Relaxed structures from a DFT study of WF6 adsorbed on bare GaAs(110)

They can include metastable forms and reference structures, such as a clean host or a free molecule. Learned potentials proposed many of the starting structures, and made any amorphous part.

A slab (As30F6Ga30W), relaxed in r2SCAN+rVV10 with the first 24 atoms held:
67
Lattice="11.9803 0 0 0 11.2952 0 0 0 29" pbc="T T F"
As 1.997 1.584 5
As 5.99 1.583 5.001
As 9.984 1.584 5
As 1.997 7.231 5
As 5.99 7.231 5
As 9.984 7.231 5
Ga 0 0.397 5.671
Ga 3.993 0.396 5.671
Ga 7.987 0.396 5.671
Ga 0 6.044 5.671
Ga 3.993 6.044 5.671
Ga 7.987 6.044 5.671
Ga 1.996 2.787 7.159
Ga 5.99 2.787 7.159
Ga 9.984 2.787 7.159
As 0 4.211 7.239
As 3.993 4.21 7.239
As 7.987 4.21 7.239
Ga 1.997 8.434 7.158
Ga 5.99 8.434 7.159
Ga 9.984 8.434 7.158
As 0 9.858 7.238
As 3.994 9.858 7.238
As 7.987 9.858 7.238
Ga 3.993 0.001 9.223
As 1.996 1.434 9.232
As 5.99 1.435 9.232
As 9.984 1.433 9.232
Ga -0.001 5.645 9.234
Ga 3.993 5.642 9.236
Ga 7.987 5.644 9.233
As 1.996 7.078 9.232
As 5.99 7.078 9.232
As 9.983 7.08 9.232
Ga 0.001 11.293 9.234
Ga 7.986 11.293 9.234
As 0.001 4.21 11.228
As 3.993 4.207 11.232
As 7.984 4.209 11.228
As 0.001 9.86 11.23
As 3.993 9.866 11.2
As 7.985 9.86 11.229
Ga 1.995 2.781 11.311
Ga 5.99 2.78 11.313
Ga 9.983 2.787 11.306
Ga 2.002 8.44 11.299
Ga 5.985 8.441 11.299
Ga 9.983 8.439 11.302
Ga 3.991 0.349 12.833
Ga 0.001 0.399 12.799
Ga 7.984 0.398 12.801
Ga 3.994 6.045 12.796
Ga 7.992 6.048 12.79
Ga 11.976 6.048 12.791
As 1.997 1.583 13.465
As 5.986 1.58 13.467
As 9.983 1.587 13.465
As 1.997 7.234 13.459
As 5.992 7.234 13.457
As 9.984 7.239 13.464
F 3.956 10.08 14.597
F 4.082 8.137 16.334
F 5.877 10.024 16.328
F 4 0.513 16.529
F 2.209 9.933 16.508
W 4.046 9.969 16.475
F 4.141 9.877 18.302

A slab (As30F6Ga30W), relaxed in r2SCAN+rVV10 with the first 24 atoms held:
67
Lattice="11.9803 0 0 0 11.2952 0 0 0 29" pbc="T T F"
As 1.997 1.584 5
As 5.99 1.583 5.001
As 9.984 1.584 5
As 1.997 7.231 5
As 5.99 7.231 5
As 9.984 7.231 5
Ga 0 0.397 5.671
Ga 3.993 0.396 5.671
Ga 7.987 0.396 5.671
Ga 0 6.044 5.671
Ga 3.993 6.044 5.671
Ga 7.987 6.044 5.671
Ga 1.996 2.787 7.159
Ga 5.99 2.787 7.159
Ga 9.984 2.787 7.159
As 0 4.211 7.239
As 3.993 4.21 7.239
As 7.987 4.21 7.239
Ga 1.997 8.434 7.158
Ga 5.99 8.434 7.159
Ga 9.984 8.434 7.158
As 0 9.858 7.238
As 3.994 9.858 7.238
As 7.987 9.858 7.238
Ga 7.987 0.001 9.224
As 1.996 1.432 9.232
As 5.989 1.434 9.232
As 9.984 1.434 9.232
Ga 0 5.645 9.234
Ga 3.993 5.644 9.233
Ga 7.987 5.642 9.235
As 1.997 7.081 9.232
As 5.99 7.078 9.231
As 9.984 7.078 9.232
Ga 3.993 11.293 9.234
Ga 11.979 11.292 9.234
As 3.995 4.208 11.227
As 7.987 4.206 11.231
As 11.979 4.211 11.228
As 3.994 9.86 11.229
As 7.986 9.865 11.203
As 11.978 9.86 11.23
Ga 1.996 2.787 11.305
Ga 5.99 2.78 11.311
Ga 9.986 2.782 11.309
Ga 1.996 8.439 11.302
Ga 5.994 8.441 11.298
Ga 9.977 8.44 11.301
Ga 3.995 0.397 12.802
Ga 7.989 0.35 12.834
Ga 11.979 0.4 12.799
Ga 0.001 6.049 12.792
Ga 3.983 6.046 12.788
Ga 7.985 6.044 12.795
As 1.997 1.587 13.465
As 5.993 1.581 13.466
As 9.982 1.585 13.464
As 1.995 7.239 13.465
As 5.985 7.23 13.453
As 9.981 7.234 13.461
F 8.048 10.087 14.612
F 5.936 10.016 16.096
F 7.739 8.145 16.328
F 7.763 0.522 16.523
W 7.736 9.978 16.466
F 9.555 9.958 16.724
F 7.414 9.888 18.267
